Relaxed structures from a DFT study of the gas-phase reaction Ru(dmbd)(CO)2 + SiH3NHSiH3 → RuH(N(SiH3)2)(dmbd)(CO)2; second reactant: a molecular model of an imide bridge, surface modeled: silicon nitride, dmbd: 2,3-dimethylbutadiene

They can include metastable forms and fragments. Learned potentials proposed many of the starting structures.

A free molecule (8 C, 17 H, 1 N, 2 O, 1 Ru and 2 Si atoms, singlet), relaxed in ωB97X-D3(BJ):
31
pbc="F F F"
Ru -1.204 -0.01 0.891
C 1.902 -0.741 -1.581
H 2.989 -0.626 -1.56
H 1.514 -1.753 -1.714
C 1.101 0.323 -1.445
C 1.665 1.717 -1.313
H 1.417 2.337 -2.19
H 2.759 1.682 -1.221
H 1.26 2.221 -0.422
C -0.39 0.178 -1.488
C -1.027 -1.013 -1.22
H -0.447 -1.905 -0.982
H -2.057 -1.166 -1.554
C -1.141 1.302 -2.17
H -0.989 2.268 -1.672
H -2.218 1.096 -2.22
H -0.762 1.394 -3.202
C -1.351 0.652 2.643
O -1.439 1.086 3.693
C -2.814 0.839 0.415
O -3.799 1.355 0.14
H -0.42 1.352 0.647
Si 1.897 -0.472 2.104
H 1.588 0.152 3.429
H 2.96 -1.493 2.345
H 2.489 0.604 1.265
N 0.542 -1.165 1.366
Si -0.583 -2.328 1.727
H -0.608 -3.556 0.892
H -0.86 -2.694 3.141
H -1.974 -1.637 1.256

The reactants' complex (8 C, 17 H, 1 N, 2 O, 1 Ru and 2 Si atoms, singlet), relaxed in ωB97X-D3(BJ):
31
pbc="F F F"
Ru 1.405 -0.215 0.798
C 1.867 -1.182 -1.101
H 1.67 -2.25 -1.234
H 2.866 -0.873 -1.418
C 0.745 -0.308 -1.299
C -0.544 -0.801 -1.9
H -0.68 -1.874 -1.711
H -1.423 -0.263 -1.527
H -0.497 -0.658 -2.993
C 0.94 1.063 -0.908
C 2.244 1.398 -0.413
H 2.365 2.398 0.013
H 3.135 1.019 -0.919
C -0.166 2.085 -0.972
H -1.145 1.656 -0.727
H -0.219 2.51 -1.989
H 0.04 2.913 -0.278
C 3.127 -0.655 1.579
O 4.138 -0.932 2.022
C 0.838 0.945 2.186
O 0.504 1.692 2.99
Si -0.737 -1.176 1.404
H -1.135 -2.373 0.618
H 1.053 -1.69 1.405
H -0.805 -1.552 2.844
N -2.026 -0.039 1.101
H -1.916 0.87 1.532
Si -3.563 -0.353 0.397
H -4.685 -0.23 1.369
H -3.847 0.605 -0.712
H -3.546 -1.73 -0.155
